Relaxed structures from a DFT study of one He atom on free-standing monolayer 1H-MoS2 with one Mo vacancy

They can include metastable forms, forms that only their symmetry keeps from distorting, and reference structures, such as a clean host or a free molecule. Many lattices were held, and may come from another functional. Learned potentials proposed many of the starting structures, and made any amorphous part.

A sheet (1 He, 26 Mo and 54 S atoms), relaxed in r2SCAN+rVV10:
81
Lattice="14.2902 8.2505 0 -14.2902 8.2505 0 0 0 17" pbc="T T F"
S 0.001 1.918 5.049
S -3.137 1.811 5.076
S 3.138 1.811 5.074
S -7.918 4.572 5.06
S -4.751 4.572 5.064
S -1.59 4.617 5.071
S 1.592 4.618 5.071
S 4.753 4.572 5.064
S 7.921 4.572 5.061
S -12.631 7.291 5.052
S -9.496 7.319 5.071
S -6.34 7.323 5.064
S -3.171 7.348 5.064
S 3.173 7.348 5.064
S 6.342 7.323 5.065
S 9.498 7.32 5.073
S 12.634 7.294 5.055
S 0.001 7.356 5.06
S -7.953 10.079 5.064
S -4.776 10.08 5.064
S -1.583 10.1 5.064
S 1.585 10.1 5.064
S 4.779 10.08 5.065
S 7.956 10.078 5.064
S -3.201 12.815 5.073
S 3.204 12.814 5.072
S 0 12.878 5.076
Mo -4.74 2.737 6.625
Mo 4.742 2.737 6.624
Mo -1.543 2.77 6.624
Mo 1.543 2.77 6.621
Mo -9.497 5.483 6.625
Mo -6.339 5.487 6.625
Mo -3.181 5.518 6.624
Mo 0.001 5.533 6.624
Mo 3.183 5.518 6.625
Mo 6.341 5.488 6.625
Mo 9.499 5.484 6.626
Mo -11.12 8.201 6.623
Mo -7.92 8.247 6.624
Mo 7.922 8.247 6.626
Mo 11.121 8.202 6.625
Mo -4.763 8.25 6.625
Mo -1.582 8.267 6.625
Mo 1.583 8.266 6.625
Mo 4.764 8.25 6.625
Mo -6.367 10.997 6.625
Mo -3.187 10.986 6.625
Mo 0.001 11.026 6.625
Mo 3.188 10.986 6.625
Mo 6.369 10.996 6.625
Mo -1.626 13.779 6.627
Mo 1.628 13.779 6.625
S -3.136 1.811 8.174
S 3.137 1.811 8.172
S 0 1.913 8.193
S -7.919 4.572 8.19
S -4.75 4.572 8.186
S -1.59 4.617 8.177
S 1.591 4.615 8.177
S 4.752 4.572 8.186
S 7.92 4.572 8.19
S -12.63 7.292 8.197
S -9.496 7.32 8.177
S -6.34 7.323 8.185
S -3.171 7.347 8.185
S 3.172 7.347 8.186
S 6.342 7.323 8.186
S 9.498 7.32 8.179
S 0.001 7.356 8.189
S -7.954 10.079 8.185
S -4.777 10.08 8.186
S -1.583 10.099 8.186
S 1.585 10.099 8.186
S 4.779 10.08 8.186
S 7.956 10.079 8.187
S -3.202 12.814 8.179
S 3.204 12.814 8.178
S 0.001 12.877 8.175
S -1.659 15.541 8.2
He 0.657 0.421 11.951

A sheet (1 He, 26 Mo and 54 S atoms), relaxed in r2SCAN+rVV10:
81
Lattice="14.2902 8.2505 0 -14.2902 8.2505 0 0 0 17" pbc="T T F"
S -3.138 1.812 5.381
S 3.137 1.812 5.382
S 0 1.916 5.358
S -7.92 4.573 5.366
S -4.752 4.573 5.369
S -1.591 4.617 5.377
S 1.591 4.617 5.378
S 4.751 4.573 5.37
S 7.92 4.573 5.366
S -12.631 7.293 5.359
S -9.497 7.32 5.377
S -6.341 7.324 5.37
S -3.172 7.348 5.37
S 3.172 7.348 5.37
S 6.341 7.324 5.37
S 9.496 7.32 5.377
S 12.631 7.293 5.358
S 0 7.356 5.366
S -7.955 10.079 5.37
S -4.778 10.08 5.37
S -1.584 10.1 5.369
S 1.584 10.1 5.369
S 4.777 10.08 5.37
S 7.954 10.079 5.369
S -3.203 12.815 5.377
S 3.203 12.815 5.377
S 0 12.879 5.382
Mo -4.741 2.737 6.93
Mo 4.741 2.737 6.931
Mo -1.543 2.77 6.93
Mo 1.543 2.77 6.931
Mo -9.498 5.484 6.93
Mo -6.34 5.488 6.93
Mo -3.182 5.518 6.93
Mo 0 5.534 6.93
Mo 3.182 5.518 6.931
Mo 6.34 5.488 6.93
Mo 9.498 5.484 6.931
Mo -11.12 8.202 6.931
Mo -7.921 8.248 6.93
Mo 7.921 8.248 6.93
Mo 11.119 8.202 6.93
Mo -4.764 8.251 6.93
Mo -1.583 8.267 6.93
Mo 1.583 8.267 6.93
Mo 4.763 8.251 6.93
Mo -6.368 10.997 6.931
Mo -3.188 10.986 6.93
Mo 0 11.027 6.93
Mo 3.187 10.986 6.93
Mo 6.368 10.997 6.93
Mo -1.628 13.78 6.93
Mo 1.627 13.78 6.931
S -3.138 1.812 8.48
S 3.137 1.812 8.48
S 0 1.916 8.503
S -7.92 4.573 8.495
S -4.752 4.573 8.491
S -1.591 4.617 8.484
S 1.591 4.617 8.484
S 4.752 4.573 8.491
S 7.92 4.573 8.495
S -12.631 7.292 8.503
S -9.497 7.32 8.484
S -6.341 7.324 8.491
S -3.172 7.348 8.491
S 3.172 7.348 8.491
S 6.341 7.324 8.491
S 9.496 7.32 8.484
S 12.631 7.293 8.503
S 0 7.356 8.495
S -7.954 10.079 8.491
S -4.778 10.08 8.491
S -1.584 10.1 8.491
S 1.584 10.1 8.491
S 4.777 10.08 8.491
S 7.954 10.079 8.491
S -3.203 12.815 8.484
S 3.203 12.815 8.483
S 0 12.878 8.48
He 14.276 8.247 11.642

A sheet (1 He, 26 Mo and 54 S atoms), relaxed in r2SCAN+rVV10:
81
Lattice="14.2902 8.2505 0 -14.2902 8.2505 0 0 0 17" pbc="T T F"
S 0 1.989 6.912
S -7.91 4.567 6.938
S -4.748 4.571 6.943
S -1.595 4.641 6.948
S 1.594 4.641 6.948
S 4.747 4.571 6.943
S 7.909 4.567 6.938
S -12.568 7.256 6.912
S -9.474 7.311 6.948
S -6.334 7.32 6.943
S 6.334 7.32 6.943
S 9.474 7.311 6.948
S 12.568 7.256 6.912
S -3.172 7.355 6.943
S 0 7.368 6.938
S 3.172 7.356 6.943
S -7.958 10.077 6.943
S -4.784 10.076 6.942
S -1.585 10.104 6.943
S 1.585 10.104 6.943
S 4.784 10.076 6.943
S 7.958 10.076 6.943
S -3.222 12.8 6.948
S 3.221 12.8 6.948
S -3.132 1.809 6.959
S 3.132 1.809 6.959
S 0 12.884 6.959
He 0 0 8.497
Mo -4.738 2.736 8.504
Mo 4.738 2.736 8.504
Mo -1.546 2.802 8.502
Mo 1.546 2.802 8.502
Mo -9.484 5.476 8.504
Mo -6.333 5.485 8.504
Mo -3.184 5.528 8.504
Mo 0 5.55 8.504
Mo 3.183 5.528 8.504
Mo 6.333 5.485 8.505
Mo 9.484 5.476 8.504
Mo -11.091 8.188 8.502
Mo -7.911 8.244 8.504
Mo 7.911 8.244 8.504
Mo 11.091 8.188 8.502
Mo -4.764 8.251 8.505
Mo -1.583 8.274 8.504
Mo 1.583 8.274 8.505
Mo 4.763 8.251 8.505
Mo -6.374 10.993 8.504
Mo -3.196 10.98 8.504
Mo 0 11.03 8.503
Mo 3.195 10.98 8.504
Mo 6.373 10.993 8.505
Mo -1.654 13.761 8.502
Mo 1.654 13.762 8.502
S -3.131 1.808 10.046
S 3.131 1.808 10.046
S 0 12.886 10.046
S 0 1.983 10.088
S -7.91 4.567 10.07
S -4.747 4.57 10.065
S -1.594 4.639 10.059
S 1.594 4.639 10.059
S 4.747 4.57 10.065
S 7.91 4.567 10.07
S -12.573 7.259 10.088
S -9.476 7.312 10.059
S -6.335 7.32 10.067
S 6.335 7.32 10.067
S 9.476 7.312 10.059
S 12.573 7.259 10.088
S -3.172 7.355 10.067
S 0 7.367 10.07
S 3.171 7.355 10.067
S -7.959 10.076 10.065
S -4.784 10.077 10.067
S -1.585 10.105 10.065
S 1.584 10.105 10.065
S 4.784 10.077 10.067
S 7.959 10.077 10.066
S -3.22 12.801 10.059
S 3.22 12.801 10.059

A sheet (1 He, 26 Mo and 54 S atoms), relaxed in r2SCAN+rVV10:
81
Lattice="14.2902 8.2505 0 -14.2902 8.2505 0 0 0 17" pbc="T T F"
He -0.239 0.436 5.328
S -3.137 1.813 8.549
S 3.138 1.813 8.548
S 0 1.917 8.527
S -7.919 4.573 8.533
S -4.751 4.574 8.537
S -1.591 4.618 8.546
S 1.591 4.618 8.545
S 4.752 4.574 8.537
S 7.92 4.574 8.533
S -12.631 7.293 8.523
S -9.496 7.321 8.544
S -6.341 7.324 8.538
S -3.172 7.349 8.538
S 3.172 7.349 8.538
S 6.341 7.325 8.537
S 9.497 7.321 8.545
S 12.631 7.293 8.524
S 0 7.357 8.534
S -7.954 10.08 8.537
S -4.777 10.081 8.538
S -1.584 10.101 8.537
S 1.585 10.101 8.537
S 4.778 10.081 8.537
S 7.955 10.08 8.537
S -3.203 12.815 8.544
S 3.204 12.816 8.544
S 0 12.878 8.547
Mo -4.741 2.738 10.098
Mo 4.741 2.738 10.098
Mo -1.543 2.771 10.099
Mo 1.544 2.772 10.099
Mo -9.498 5.485 10.098
Mo -6.339 5.489 10.098
Mo -3.182 5.519 10.098
Mo 0 5.535 10.099
Mo 3.183 5.519 10.098
Mo 6.34 5.489 10.098
Mo 9.499 5.485 10.098
Mo -11.12 8.203 10.097
Mo -7.921 8.248 10.098
Mo 7.921 8.249 10.098
Mo 11.12 8.203 10.098
Mo -4.763 8.252 10.098
Mo -1.583 8.268 10.098
Mo 1.583 8.268 10.098
Mo 4.764 8.252 10.098
Mo -6.368 10.998 10.098
Mo -3.187 10.988 10.098
Mo 0 11.028 10.098
Mo 3.188 10.988 10.098
Mo 6.368 10.998 10.098
Mo -1.627 13.78 10.097
Mo 1.627 13.781 10.096
S -3.137 1.812 11.647
S 3.138 1.812 11.647
S 0.001 12.88 11.646
S 0 1.919 11.672
S -7.92 4.574 11.662
S -4.751 4.574 11.659
S -1.591 4.618 11.652
S 1.592 4.619 11.652
S 4.752 4.574 11.659
S 7.92 4.574 11.662
S -12.633 7.295 11.668
S -9.497 7.321 11.65
S -6.341 7.324 11.659
S -3.172 7.349 11.659
S 3.172 7.349 11.659
S 6.342 7.325 11.659
S 9.497 7.321 11.651
S 12.633 7.294 11.669
S 0 7.358 11.664
S -7.954 10.08 11.659
S -4.777 10.081 11.659
S -1.584 10.101 11.659
S 1.585 10.101 11.659
S 4.778 10.081 11.659
S 7.955 10.08 11.659
S -3.202 12.816 11.651
S 3.202 12.817 11.65
